Relaxed crystal structures

SiC (P63mc), relaxed in HSE06:
{"group": "P6_3mc", "cell": {"a": 3.073, "c": 10.054}, "sites": [["Si", "2a", 0, 0, 0], ["Si", "2b", "1/3", "2/3", 0.2501], ["C", "2a", 0, 0, 0.1875], ["C", "2b", "1/3", "2/3", 0.4382]]}

Y2SiTe (R-3m), relaxed in HSE06:
{"group": "R-3m", "cell": {"a": 4.218, "c": 21.275}, "sites": [["Y", "6c", 0, 0, 0.2607], ["Si", "3a", 0, 0, 0], ["Te", "3b", 0, 0, 0.5]]}

Y2SiTe (I41/amd), relaxed in HSE06:
{"group": "I4_1/amd", "origin": 1, "cell": {"a": 6.008, "c": 12.105}, "sites": [["Si", "4a", 0, 0, 0], ["Te", "4b", 0, 0, 0.5], ["Y", "8e", 0, 0, 0.2357]]}
